Relaxed point defects in Y2O2Te (I4/mmm)

Each is one defect in a periodic cell, named by the atoms that it adds and removes. Nearby atoms may have rearranged, and its site needn't be the most stable one. Unless it was free, the lattice is the bulk crystal's, which may come from another functional.

One O vacancy (O23Te12Y24, charge +2), relaxed in r2SCAN+rVV10:
59
Lattice="7.8226 -7.8226 0 9.7782 1.9556 -6.1934 9.7782 1.9556 6.1934" pbc="T T T"
Te 17.568 -5.805 -6.137
Y 15.458 -3.902 -4.344
Y 11.719 0.01 -4.169
O 15.777 -5.729 -3.098
O 13.661 -3.905 -3.139
O 15.765 -2.074 -3.099
O 19.423 -2.088 -3.103
O 11.736 -1.952 -3.103
O 7.83 -1.946 -3.1
O 5.904 0.042 -3.094
O 9.783 -0.021 -3.055
O 13.691 0 -3.095
O 17.597 0.024 -3.056
O 11.614 2.078 -3.1
Y 9.776 -5.874 -2.03
Y 13.704 -5.834 -2.028
Y 9.782 -1.994 -2.001
Y 13.698 -1.968 -2.026
Y 21.495 -1.982 -2.03
Y 5.874 -1.944 -2.029
Y 13.682 1.974 -2.028
Y 17.599 1.999 -2.001
Y 17.598 -1.767 -1.853
Y 9.781 1.775 -1.855
Te 15.696 -3.918 -0.058
Te 19.484 -3.897 -0.065
Te 3.927 -3.903 -0.009
Te 11.769 -3.907 -0.011
Te 23.42 -3.921 -0.009
Te 3.895 -0.011 -0.007
Te 7.806 -0.027 0.011
Te 11.748 -0.001 -0.002
Te 15.644 0.007 0.002
Te 19.581 0.032 0.007
Te 7.846 -3.963 0.052
Y 9.961 -5.873 1.849
Y 13.732 -5.869 1.996
Y 5.88 -1.965 2.024
Y 9.75 -1.973 2.022
Y 13.682 -1.963 2.022
Y 17.591 -1.955 2.025
Y 21.467 -1.951 1.994
Y 9.787 1.958 2.025
Y 13.698 1.963 2.023
Y 17.627 1.977 2.025
O 11.759 -5.871 3.053
O 15.653 -5.858 3.1
O 13.686 -3.916 3.088
O 17.601 -3.91 3.09
O 21.515 -3.903 3.087
O 11.696 -1.995 3.096
O 19.547 -1.961 3.098
O 15.643 -1.948 3.097
O 5.867 0 3.089
O 9.772 -0.005 3.092
O 13.69 0.001 3.088
O 11.736 1.952 3.097
Y 15.648 -3.899 4.163
Y 11.729 -0.009 4.163

One O vacancy (O23Te12Y24, charge +1, atomic moments summing to 0.5 μB), relaxed in r2SCAN+rVV10:
59
Lattice="7.8226 -7.8226 0 9.7782 1.9556 -6.1934 9.7782 1.9556 6.1934" pbc="T T T"
Te 17.559 -5.835 -6.154
Y 15.561 -3.908 -4.254
Y 11.728 0.005 -4.175
O 15.704 -5.804 -3.1
O 13.677 -3.907 -3.118
O 7.826 -1.95 -3.098
O 11.736 -1.953 -3.103
O 15.7 -2.007 -3.099
O 19.498 -2.015 -3.1
O 5.88 0.02 -3.096
O 9.78 -0.009 -3.078
O 13.689 0.002 -3.092
O 17.599 0.011 -3.077
O 11.675 2.014 -3.101
Y 9.777 -5.868 -2.022
Y 13.694 -5.85 -2.025
Y 9.782 -1.972 -2.009
Y 13.694 -1.961 -2.021
Y 21.506 -1.967 -2.024
Y 5.869 -1.948 -2.023
Y 13.684 1.968 -2.022
Y 17.598 1.977 -2.01
Y 17.6 -1.87 -1.942
Y 9.779 1.869 -1.94
Te 3.952 -3.907 -0.004
Te 7.861 -3.945 0.04
Te 11.76 -3.912 -0.004
Te 15.682 -3.911 -0.044
Te 19.507 -3.911 -0.046
Te 23.43 -3.905 -0.005
Te 3.872 0.001 -0.004
Te 7.801 -0.008 -0.002
Te 11.732 0.004 -0.006
Te 15.66 0.005 -0.004
Te 19.584 0.008 -0.002
Y 9.864 -5.869 1.936
Y 13.707 -5.867 2.002
Y 17.602 -5.865 2.018
Y 5.871 -1.959 2.02
Y 9.766 -1.965 2.02
Y 13.687 -1.959 2.016
Y 17.596 -1.954 2.017
Y 21.493 -1.952 2.002
Y 13.69 1.961 2.015
Y 17.612 1.965 2.019
O 11.744 -5.867 3.077
O 15.646 -5.861 3.098
O 13.691 -3.912 3.088
O 17.6 -3.909 3.091
O 21.51 -3.906 3.087
O 11.719 -1.973 3.099
O 15.645 -1.951 3.097
O 19.553 -1.956 3.097
O 5.866 0.002 3.089
O 9.774 -0.001 3.093
O 13.689 0.002 3.088
O 11.732 1.955 3.098
Y 15.646 -3.904 4.173
Y 11.731 -0.002 4.17

One Te vacancy (O24Te11Y24, charge +2), relaxed in r2SCAN+rVV10:
59
Lattice="7.8226 -7.8226 0 9.7782 1.9556 -6.1934 9.7782 1.9556 6.1934" pbc="T T T"
Y 15.623 -3.891 -4.136
Y 11.756 -0.021 -4.138
O 15.657 -5.881 -3.111
O 13.696 -3.904 -3.064
O 17.613 -3.918 -3.101
O 15.641 -1.959 -3.07
O 11.741 -1.948 -3.07
O 5.828 -0.016 -3.066
O 9.766 0.01 -3.105
O 13.686 -0.005 -3.067
O 11.726 1.969 -3.109
Y 9.827 -5.819 -2.085
Y 17.558 1.912 -2.087
Y 13.7 -5.865 -2.022
Y 13.691 -1.952 -1.981
Y 17.604 -1.962 -2.021
Y 9.78 -1.944 -2.022
Y 9.78 1.957 -2.019
Y 13.683 1.958 -2.022
Te 7.848 -4.335 -0.008
Te 15.767 -4.037 -0.016
Te 23.894 -3.939 -0.016
Te 11.807 -3.846 -0.011
Te 19.757 -3.717 -0.011
Te 7.625 -0.191 -0.006
Te 15.572 -0.065 -0.007
Te 3.484 0.036 -0.003
Te 11.611 0.129 -0.011
Te 19.534 0.425 -0.013
Y 13.7 -5.867 2.005
Y 17.602 -5.866 2.001
Y 5.833 -1.99 2.02
Y 13.689 -1.957 1.963
Y 17.6 -1.965 2.005
Y 9.777 -1.946 2.003
Y 21.547 -1.922 2.023
Y 13.681 1.955 2.004
Y 9.824 -5.822 2.07
Y 17.555 1.91 2.067
O 21.553 -3.894 3.048
O 5.831 -0.016 3.049
O 13.684 -0.006 3.047
O 15.656 -5.879 3.093
O 11.772 -5.849 3.127
O 9.796 -3.872 3.119
O 13.695 -3.905 3.05
O 17.616 -3.92 3.088
O 7.806 -1.993 3.056
O 11.739 -1.951 3.053
O 15.64 -1.961 3.053
O 19.575 -1.915 3.055
O 9.768 0.009 3.084
O 17.584 -0.039 3.121
O 11.724 1.972 3.094
Y 15.626 -3.888 4.119
Y 11.757 -0.019 4.118
Y 11.769 -3.875 4.155
Y 15.612 -0.032 4.153
Te 13.691 -1.957 6.181

One Y vacancy (O24Te12Y23, charge -3), relaxed in r2SCAN+rVV10:
59
Lattice="7.8226 -7.8226 0 9.7782 1.9556 -6.1934 9.7782 1.9556 6.1934" pbc="T T T"
Y 15.69 -3.955 -4.114
Y 19.509 -3.956 -4.128
Y 7.869 0.046 -4.118
Y 11.69 0.043 -4.114
O 15.491 -5.867 -3.209
O 17.603 -3.757 -3.207
O 9.778 -0.15 -3.202
O 11.888 1.959 -3.214
O 11.739 -5.872 -3.093
O 9.774 -3.906 -3.088
O 13.669 -3.893 -3.064
O 11.754 -1.976 -3.07
O 15.628 -1.935 -3.065
O 13.708 -0.019 -3.059
O 17.608 -0.006 -3.085
O 15.636 1.962 -3.093
Y 9.782 -5.863 -2.03
Y 13.74 -5.867 -2.017
Y 5.871 -1.953 -1.993
Y 13.689 -1.958 -1.991
Y 17.607 -2.009 -2.015
Y 21.51 -1.957 -1.993
Y 9.777 -1.905 -2.018
Y 13.635 1.961 -2.018
Y 17.598 1.957 -2.034
Te 11.689 -3.975 0.02
Te 3.955 -3.91 -0.002
Te 7.833 -3.893 -0.031
Te 19.566 -3.88 0.031
Te 23.411 -3.882 -0.027
Te 15.545 -3.807 0.034
Te 11.836 -0.098 0.034
Te 3.894 -0.03 -0.032
Te 7.772 -0.034 0.03
Te 19.625 -0.013 -0.03
Te 15.735 0.071 0.025
Y 17.599 -5.864 1.933
Y 13.67 -5.864 2.013
Y 5.859 -1.965 2.038
Y 9.78 -1.973 2.015
Y 13.69 -1.958 2.016
Y 21.519 -1.951 2.03
Y 17.598 -1.943 2.015
Y 13.705 1.953 2.015
O 15.651 -5.864 3.068
O 11.754 -5.839 3.118
O 9.808 -3.886 3.114
O 13.693 -3.908 3.104
O 17.597 -3.922 3.068
O 11.739 -1.95 3.111
O 15.643 -1.96 3.111
O 9.779 0.013 3.061
O 13.687 -0.003 3.101
O 17.575 -0.024 3.113
O 15.619 1.929 3.123
O 11.722 1.953 3.07
Y 15.649 -3.915 4.173
Y 11.73 0.007 4.169
Te 17.561 -5.871 6.144

One interstitial O atom (O25Te12Y24, charge -2), relaxed in r2SCAN+rVV10:
61
Lattice="7.8226 -7.8226 0 9.7782 1.9556 -6.1934 9.7782 1.9556 6.1934" pbc="T T T"
Y 15.641 -3.889 -4.165
Y 11.734 0.031 -4.17
O 15.636 -5.851 -3.086
O 11.736 -5.828 -3.077
O 9.813 -3.882 -3.068
O 13.684 -3.878 -3.083
O 17.601 -3.92 -3.093
O 7.821 -1.9 -3.09
O 11.747 -1.919 -3.081
O 15.618 -1.927 -3.085
O 5.86 0.035 -3.081
O 9.773 0.034 -3.077
O 13.682 0.033 -3.076
O 11.725 1.984 -3.096
Y 9.778 -5.838 -2.004
Y 13.687 -5.835 -1.994
Y 17.6 -5.833 -1.996
Y 5.865 -1.923 -2.024
Y 9.779 -1.923 -2.002
Y 13.691 -1.925 -1.992
Y 17.605 -1.936 -2.007
Y 21.509 -1.923 -1.99
Y 13.681 1.998 -1.994
Y 17.601 1.982 -1.992
Te 15.493 -4.124 0.018
Te 19.753 -4.082 0.018
Te 7.924 -3.966 0.014
Te 27.297 -3.895 0.013
Te 4.062 -3.809 0.011
Te 11.77 -3.816 0.011
Te 23.513 -3.736 0.018
O 17.605 -1.87 0.016
Te 7.723 -0.106 0.017
Te 11.575 -0.019 0.014
Te 3.822 0.105 0.013
Te 19.817 0.21 0.016
Te 15.41 0.258 0.015
Y 9.779 -5.838 2.032
Y 13.686 -5.835 2.024
Y 17.598 -5.835 2.021
Y 9.779 -1.928 2.028
Y 13.69 -1.926 2.023
Y 17.604 -1.938 2.038
Y 21.508 -1.926 2.024
Y 13.679 1.995 2.021
Y 17.598 1.983 2.018
Y 5.862 -1.926 2.052
O 15.635 -5.852 3.117
O 11.735 -5.826 3.107
O 9.815 -3.882 3.1
O 13.685 -3.876 3.115
O 17.601 -3.922 3.122
O 7.821 -1.903 3.116
O 11.746 -1.921 3.109
O 15.618 -1.928 3.116
O 5.861 0.037 3.108
O 9.774 0.034 3.101
O 13.681 0.034 3.106
O 11.724 1.984 3.122
Y 15.643 -3.887 4.197
Y 11.732 0.032 4.196

One interstitial Y atom (O24Te12Y25, charge +3), loosely relaxed in r2SCAN+rVV10:
61
Lattice="7.8226 -7.8226 0 9.7782 1.9556 -6.1934 9.7782 1.9556 6.1934" pbc="T T T"
Y 15.651 -3.909 -4.193
Y 11.739 0.002 -4.188
Y 8.035 0.204 -4.198
Y 15.64 -0.007 -4.091
O 13.685 -3.936 -3.105
O 17.609 -3.92 -3.103
O 21.493 -3.912 -3.097
O 11.713 -1.963 -3.111
O 15.64 -1.993 -3.142
O 13.655 -0.011 -3.134
O 11.727 1.962 -3.108
O 11.711 -5.844 -3.032
O 15.676 -5.834 -3.048
O 9.808 -3.938 -3.031
O 9.813 0.029 -3.037
Y 13.667 -1.984 -2.052
Y 17.612 -1.976 -2.055
Y 13.67 1.967 -2.055
Y 13.705 -5.863 -2.016
Y 17.648 -5.82 -1.963
Y 21.455 -2.009 -1.957
Y 9.784 -1.948 -2.017
Y 9.778 -5.867 -1.893
Y 5.891 -1.906 -1.374
Te 15.646 0.003 -0.617
Te 7.842 -7.797 -0.003
Te 11.7 -3.95 0
Te 23.453 -3.954 0.035
Te 7.796 -3.874 -0.018
Te 15.63 -3.873 0.021
Te 19.549 -3.924 0.001
Te 3.928 -0.028 -0.01
Te 7.826 0.015 -0.007
Te 11.767 -0.019 0.018
Te 19.528 -0.006 0.026
Y 9.775 -5.871 2.016
Y 13.674 -5.879 2.005
Y 13.46 -2.18 1.99
Y 17.805 -2.169 2
Y 9.764 -1.968 2.007
Y 21.525 -1.947 2.028
Y 9.76 1.938 2.033
Y 13.48 2.154 2.006
Y 15.637 -0.015 2.085
O 15.638 -1.956 2.968
O 13.692 -0.01 2.972
O 17.581 -0.001 2.995
O 15.646 1.92 3.023
O 15.644 -5.846 3.092
O 9.776 -3.928 3.086
O 7.85 -1.953 3.062
O 5.866 0.031 3.054
O 9.795 0.001 3.087
O 13.647 -3.957 3.152
O 17.623 -3.942 3.165
O 11.685 -1.996 3.16
O 11.701 1.973 3.168
Y 7.841 0.025 4.141
Y 15.624 -3.908 4.173
Y 11.73 -0.019 4.177
Te 13.708 -1.948 6.162

One interstitial Y atom (O24Te12Y25, charge +2, atomic moments summing to 0.8 μB), loosely relaxed in r2SCAN+rVV10:
61
Lattice="7.8226 -7.8226 0 9.7782 1.9556 -6.1934 9.7782 1.9556 6.1934" pbc="T T T"
Y 15.651 -3.9 -4.197
Y 11.745 0.005 -4.188
Y 8.026 0.199 -4.209
O 15.677 -5.829 -3.062
O 13.687 -3.931 -3.102
O 17.608 -3.918 -3.103
O 21.492 -3.915 -3.099
O 11.718 -1.959 -3.106
O 15.643 -1.99 -3.137
O 19.556 -1.975 -3.105
O 9.813 0.032 -3.05
O 13.657 -0.009 -3.129
O 11.727 1.962 -3.104
O 11.709 -5.838 -3.04
O 9.812 -3.938 -3.041
Y 17.608 -1.969 -2.058
Y 13.678 1.961 -2.056
Y 13.705 -5.865 -2.018
Y 17.641 -5.823 -1.966
Y 13.678 -1.973 -2.048
Y 21.463 -2.008 -1.959
Y 9.781 -1.946 -2.021
Y 9.778 -5.866 -1.895
Y 5.889 -1.918 -1.254
Te 15.667 0.015 -0.549
Te 7.856 -3.924 -0.01
Te 11.731 -3.935 -0.002
Te 15.628 -3.864 0.012
Te 19.538 -3.934 0.003
Te 23.434 -3.946 0.024
Te 3.861 0.006 -0.004
Te 11.765 -0.038 0.01
Te 19.547 -0.008 0.018
Te 23.461 -0.044 -0.018
Te 7.867 0.074 -0.012
Y 9.774 -5.873 2.007
Y 13.672 -5.884 1.997
Y 13.466 -2.175 1.98
Y 17.802 -2.164 1.992
Y 9.762 -1.973 2.003
Y 21.531 -1.94 2.022
Y 9.756 1.935 2.023
Y 13.482 2.153 2
Y 5.862 -1.961 2.055
Y 15.636 -0.012 2.18
O 15.637 -1.992 2.961
O 13.65 -0.009 2.958
O 17.621 -0.002 2.982
O 15.643 1.962 3.013
O 15.641 -5.848 3.089
O 13.645 -3.962 3.14
O 7.851 -1.954 3.059
O 5.865 0.03 3.052
O 9.794 -0.003 3.084
O 17.623 -3.945 3.154
O 11.685 -2.001 3.151
O 11.694 1.974 3.158
Y 7.835 0.018 4.135
Y 15.624 -3.908 4.171
Y 11.731 -0.019 4.174
Te 17.579 -5.864 6.183

O in place of one Y atom (O25Te12Y23, charge -1), loosely relaxed in r2SCAN+rVV10:
60
Lattice="7.8226 -7.8226 0 9.7782 1.9556 -6.1934 9.7782 1.9556 6.1934" pbc="T T T"
Y 11.698 0.069 -4.155
Y 15.692 -3.986 -4.089
Y 7.914 0.069 -4.105
O 17.639 -3.704 -3.298
O 11.774 -1.969 -3.165
O 9.819 -0.096 -3.191
O 11.882 1.976 -3.248
O 15.53 -5.875 -3.149
O 9.826 -3.902 -3.095
O 13.669 -3.93 -3.055
O 15.63 -1.943 -3.115
O 13.698 -0.018 -3.093
Y 9.837 -5.866 -2.069
Y 13.672 -1.96 -2.063
Y 17.667 -1.98 -2.103
Y 9.851 -1.889 -2.086
Y 13.633 1.96 -2.075
Y 13.747 -5.899 -1.998
Y 21.556 -1.986 -2.029
Te 7.812 -7.387 -0.083
Te 23.513 -4.368 -0.055
Te 3.904 -0.198 -0.068
Te 19.605 0.317 -0.074
O 14.918 -5.844 0.01
Te 11.665 -3.999 -0.01
Te 19.636 -3.713 -0.006
Te 15.563 -3.577 -0.039
Te 7.862 -3.408 -0.017
Te 15.749 -0.457 -0.021
Te 7.764 -0.352 -0.043
Te 23.55 -0.347 -0.031
Te 11.862 -0.001 -0.002
Y 13.681 -5.904 1.933
Y 9.864 1.971 1.907
Y 9.783 -5.908 2.04
Y 5.84 -1.979 2.033
Y 9.868 -1.961 2.029
Y 13.682 -1.97 2.003
Y 21.555 -1.97 2.014
Y 17.674 -1.939 2.026
Y 13.72 1.955 1.996
O 15.701 -5.879 2.943
O 13.712 -3.956 3.026
O 17.648 -3.916 3.023
O 9.84 0.048 3.01
O 11.751 1.964 3.047
O 11.772 -5.855 3.101
O 9.867 -3.868 3.09
O 21.535 -3.938 3.064
O 11.786 -1.955 3.129
O 15.67 -1.987 3.089
O 7.868 -1.941 3.071
O 5.879 -0.024 3.055
O 13.698 -0.017 3.052
O 17.618 -0.014 3.056
O 15.641 1.906 3.078
Y 15.661 -3.954 4.064
Y 7.868 0.013 4.067
Y 11.768 0.018 4.143
Y 15.646 -0.014 4.109

O in place of one Y atom (O25Te12Y23, charge -3), loosely relaxed in r2SCAN+rVV10:
60
Lattice="7.8226 -7.8226 0 9.7782 1.9556 -6.1934 9.7782 1.9556 6.1934" pbc="T T T"
Y 19.507 -3.967 -4.175
Y 11.693 0.038 -4.151
Y 11.752 -3.887 -4.148
Y 15.686 -3.948 -4.146
Y 7.855 0.039 -4.119
O 15.457 -5.863 -3.254
O 17.6 -3.757 -3.239
O 9.776 -0.174 -3.249
O 11.876 1.948 -3.247
O 13.672 -3.884 -3.085
O 11.755 -1.969 -3.091
O 15.636 -1.927 -3.107
O 13.709 -0.022 -3.106
Y 17.602 -1.995 -2.061
Y 17.579 1.93 -2.084
Y 13.647 1.95 -2.067
Y 13.722 -5.862 -2.039
Y 5.858 -1.952 -2.006
Y 9.785 -1.911 -2.04
Y 13.697 -1.949 -2.008
O 18.021 -5.35 -0.051
Te 19.549 -4.138 -0.094
Te 4.064 -3.883 -0.05
Te 7.942 -3.943 -0.078
Te 19.71 -0.198 -0.064
Te 3.737 -0.047 -0.075
Te 19.311 3.828 -0.08
Te 11.74 -4.067 -0.031
Te 23.138 -3.772 -0.047
Te 15.514 -3.635 -0.007
Te 11.914 -0.19 -0.008
Te 7.659 -0.069 0.011
Te 15.832 0.232 -0.005
Y 13.668 -5.871 1.957
Y 5.849 -1.974 1.985
Y 9.782 -1.981 1.956
Y 13.702 -1.945 1.964
Y 17.584 -1.93 1.995
Y 9.741 1.919 1.95
Y 13.694 1.947 1.988
O 11.754 -5.848 3.044
O 13.707 -3.904 3.038
O 17.585 -3.914 3.038
O 7.826 -1.971 3.048
O 11.745 -1.947 3.05
O 5.853 -0.003 3.046
O 15.594 -5.874 3.067
O 9.809 -3.89 3.052
O 21.5 -3.92 3.075
O 19.55 -1.958 3.067
O 15.648 -1.946 3.091
O 9.768 -0.051 3.066
O 13.688 -0.005 3.072
O 17.572 -0.025 3.11
O 11.715 1.935 3.057
O 15.602 1.932 3.116
Y 11.752 -3.898 4.083
Y 15.635 -3.908 4.138
Y 19.551 -3.914 4.13
Y 11.733 -0.012 4.135

O in place of one Y atom (O25Te12Y23, charge -5), loosely relaxed in r2SCAN+rVV10:
60
Lattice="7.8226 -7.8226 0 9.7782 1.9556 -6.1934 9.7782 1.9556 6.1934" pbc="T T T"
Y 7.86 0.041 -4.169
Y 15.693 -3.958 -4.15
Y 11.682 0.05 -4.141
O 15.49 -5.872 -3.258
O 17.605 -3.754 -3.249
O 9.769 -0.139 -3.239
O 11.877 1.967 -3.247
O 13.674 -3.896 -3.108
O 11.748 -1.965 -3.107
O 15.631 -1.941 -3.11
O 13.702 -0.016 -3.103
Y 9.785 -5.857 -2.062
Y 17.591 1.953 -2.059
Y 13.761 -5.864 -2.045
Y 5.872 -1.955 -2.026
Y 13.692 -1.957 -2.015
Y 17.602 -2.024 -2.04
Y 21.51 -1.959 -2.028
Y 9.772 -1.885 -2.045
Y 13.622 1.959 -2.048
O 17.532 -5.841 -0.066
Te 23.435 -3.97 -0.064
Te 7.882 -3.896 -0.067
Te 3.817 -0.074 -0.063
Te 19.629 0.111 -0.068
Te 11.67 -4.046 -0.023
Te 15.446 -3.717 -0.022
Te 19.717 -3.705 -0.018
Te 7.602 -0.156 -0.016
Te 11.923 -0.189 -0.015
Te 15.783 0.068 -0.013
Y 17.599 -5.866 1.885
Y 9.734 -5.906 2.021
Y 13.682 -5.868 1.972
Y 5.858 -1.969 1.995
Y 9.773 -1.965 1.978
Y 13.694 -1.962 1.961
Y 17.601 -1.952 1.975
Y 21.521 -1.944 1.996
Y 13.701 1.956 1.978
O 15.594 -5.871 3.065
O 11.757 -5.843 3.074
O 9.807 -3.881 3.078
O 13.689 -3.91 3.068
O 17.602 -3.863 3.062
O 21.533 -3.907 3.07
O 7.817 -1.975 3.081
O 11.744 -1.957 3.069
O 15.644 -1.959 3.078
O 19.565 -1.931 3.073
O 5.841 -0.008 3.066
O 9.773 -0.046 3.059
O 13.693 -0.009 3.063
O 17.576 -0.023 3.068
O 15.616 1.928 3.085
O 11.783 1.959 3.063
Y 15.652 -3.919 4.128
Y 11.729 0.008 4.116
Te 17.53 -5.794 6.11
Te 13.76 -2.031 6.149

O in place of one Y atom (O25Te12Y23, charge -2, atomic moments summing to 0.7 μB), loosely relaxed in r2SCAN+rVV10:
60
Lattice="7.8226 -7.8226 0 9.7782 1.9556 -6.1934 9.7782 1.9556 6.1934" pbc="T T T"
Y 19.543 -3.956 -4.155
Y 11.695 0.055 -4.156
Y 15.702 -3.983 -4.113
Y 7.913 0.049 -4.115
O 11.895 1.965 -3.254
O 15.536 -5.88 -3.175
O 17.631 -3.755 -3.25
O 9.817 -0.119 -3.192
O 9.823 -3.915 -3.109
O 13.683 -3.923 -3.058
O 11.777 -1.974 -3.149
O 15.642 -1.944 -3.135
O 13.721 -0.019 -3.132
Y 9.823 -5.866 -2.059
Y 17.652 -1.998 -2.093
Y 9.836 -1.912 -2.065
Y 13.689 -1.94 -2.065
Y 13.654 1.946 -2.085
Y 13.757 -5.902 -2.008
Y 5.904 -1.978 -2.041
Y 21.556 -1.984 -2.037
Te 7.83 -7.572 -0.085
Te 23.487 -4.203 -0.063
Te 7.786 -3.8 -0.05
Te 3.958 -0.131 -0.067
Te 19.611 0.255 -0.074
O 14.734 -5.448 -0.002
Te 11.637 -3.904 -0.012
Te 19.601 -3.73 -0.008
Te 15.471 -3.506 -0.028
Te 7.948 -0.378 -0.015
Te 15.805 -0.288 -0.019
Te 23.497 -0.264 -0.04
Te 11.913 0.042 0.009
Y 13.681 -5.904 1.935
Y 9.862 1.939 1.907
Y 5.878 -1.99 1.993
Y 9.844 -1.986 2.001
Y 21.56 -1.971 2.014
Y 13.692 -1.944 2.004
Y 17.66 -1.948 2.022
Y 13.737 1.939 2.008
O 15.698 -5.883 2.951
O 13.718 -3.944 3.026
O 17.639 -3.934 3.017
O 5.895 -0.037 3.043
O 9.836 0.024 3.017
O 11.768 -5.855 3.091
O 9.853 -3.885 3.092
O 21.534 -3.939 3.069
O 7.869 -1.965 3.061
O 11.775 -1.954 3.109
O 15.668 -1.981 3.097
O 13.713 -0.014 3.095
O 17.623 -0.036 3.076
O 15.659 1.891 3.09
O 11.757 1.953 3.054
Y 15.667 -3.948 4.087
Y 7.86 -0.006 4.08
Y 11.763 0.003 4.156

Te in place of one Y atom (O24Te13Y23, charge +1), loosely relaxed in r2SCAN+rVV10:
60
Lattice="7.8226 -7.8226 0 9.7782 1.9556 -6.1934 9.7782 1.9556 6.1934" pbc="T T T"
Te 13.702 -1.955 -6.156
Y 15.589 -3.867 -4.237
Y 11.771 -0.048 -4.238
O 11.73 -5.873 -3.06
O 15.775 -5.861 -3.072
O 17.591 -4.046 -3.077
O 9.766 -3.903 -3.056
O 13.696 -3.933 -3.09
O 21.469 -3.947 -3.088
O 15.654 -1.974 -3.093
O 19.517 -1.988 -3.098
O 7.846 -1.92 -3.094
O 11.705 -1.939 -3.098
O 5.887 0.036 -3.084
O 13.661 0.019 -3.085
O 17.593 -0.009 -3.052
O 9.771 0.137 -3.078
O 11.586 1.952 -3.073
O 15.627 1.962 -3.06
Te 17.593 -5.866 -2.162
Y 9.755 -5.879 -2.004
Y 13.671 -5.858 -1.967
Y 9.774 -1.961 -1.971
Y 13.68 -1.956 -1.992
Y 17.59 -1.95 -1.97
Y 21.488 -1.969 -1.995
Y 5.87 -1.94 -1.995
Y 13.688 1.954 -1.967
Y 17.604 1.972 -2.003
Te 11.71 -3.954 0.012
Te 7.841 -3.943 0.028
Te 19.605 -3.873 0.034
Te 15.593 -3.83 0.026
Te 11.781 -0.081 0.027
Te 3.846 -0.001 0.047
Te 7.728 -0.043 0.044
Te 19.556 0.027 0.035
Te 15.674 0.052 0.012
Te 19.524 3.903 -0.001
Te 23.474 -3.895 0.052
Y 9.808 -5.831 1.947
Y 13.679 -5.87 2.027
Y 17.59 -5.867 1.97
Y 9.761 -1.955 2.026
Y 13.679 -1.958 2.039
Y 17.595 -1.958 2.028
Y 21.487 -1.977 2.029
Y 5.871 -1.938 2.037
Y 17.548 1.921 1.951
Y 13.678 1.96 2.027
O 15.641 -5.867 3.084
O 13.667 -3.924 3.12
O 17.592 -3.916 3.08
O 11.711 -1.968 3.129
O 15.649 -1.94 3.127
O 9.766 0.006 3.08
O 13.692 0.013 3.116
O 11.715 1.956 3.085
Y 15.644 -3.919 4.171
Y 11.718 0.011 4.171

Te in place of one Y atom (O24Te13Y23, charge -1), relaxed in r2SCAN+rVV10:
60
Lattice="7.8226 -7.8226 0 9.7782 1.9556 -6.1934 9.7782 1.9556 6.1934" pbc="T T T"
Y 19.518 -3.954 -4.16
Y 15.707 -3.974 -4.136
Y 7.866 0.045 -4.132
Y 11.68 0.056 -4.149
O 15.498 -5.875 -3.185
O 17.618 -3.77 -3.199
O 9.771 -0.157 -3.198
O 11.887 1.961 -3.214
O 13.684 -3.889 -3.102
O 11.756 -1.966 -3.116
O 15.636 -1.94 -3.119
O 13.702 -0.012 -3.108
Y 13.686 -5.866 -2.058
Y 9.779 -1.956 -2.062
Y 17.611 -1.963 -2.074
Y 13.697 -1.95 -2.052
Y 13.686 1.966 -2.074
Y 9.796 -5.849 -2.03
Y 5.852 -1.952 -2.037
Y 17.576 1.93 -2.034
Te 9.805 1.957 -0.878
Te 19.645 -3.969 -0.084
Te 11.744 -0.113 -0.057
Te 7.903 -3.955 -0.049
Te 11.837 -3.852 -0.008
Te 3.944 -3.809 -0.038
Te 15.632 -3.79 -0.043
Te 23.38 -3.784 -0.027
Te 19.57 -0.164 -0.041
Te 7.673 -0.095 -0.02
Te 3.866 0.095 -0.049
Te 15.619 0.067 -0.004
Te 19.47 3.796 -0.046
Y 13.672 -5.861 1.994
Y 5.834 -1.982 1.998
Y 9.779 -1.976 1.991
Y 13.69 -1.953 2.02
Y 17.595 -1.939 2.013
Y 21.551 -1.918 2.009
Y 13.698 1.956 2.005
Y 9.761 1.947 2.107
O 21.501 -3.898 3.049
O 15.614 -5.867 3.112
O 11.766 -5.829 3.075
O 9.817 -3.885 3.067
O 13.712 -3.894 3.068
O 17.597 -3.897 3.1
O 7.814 -1.958 3.052
O 15.636 -1.961 3.084
O 19.565 -1.967 3.053
O 11.744 -1.934 3.078
O 5.869 -0.002 3.053
O 9.768 -0.032 3.1
O 13.67 0.001 3.065
O 17.565 -0.029 3.09
O 15.607 1.934 3.088
O 11.74 1.952 3.106
Y 11.746 -3.898 4.142
Y 15.634 -3.898 4.192
Y 11.74 -0.006 4.187
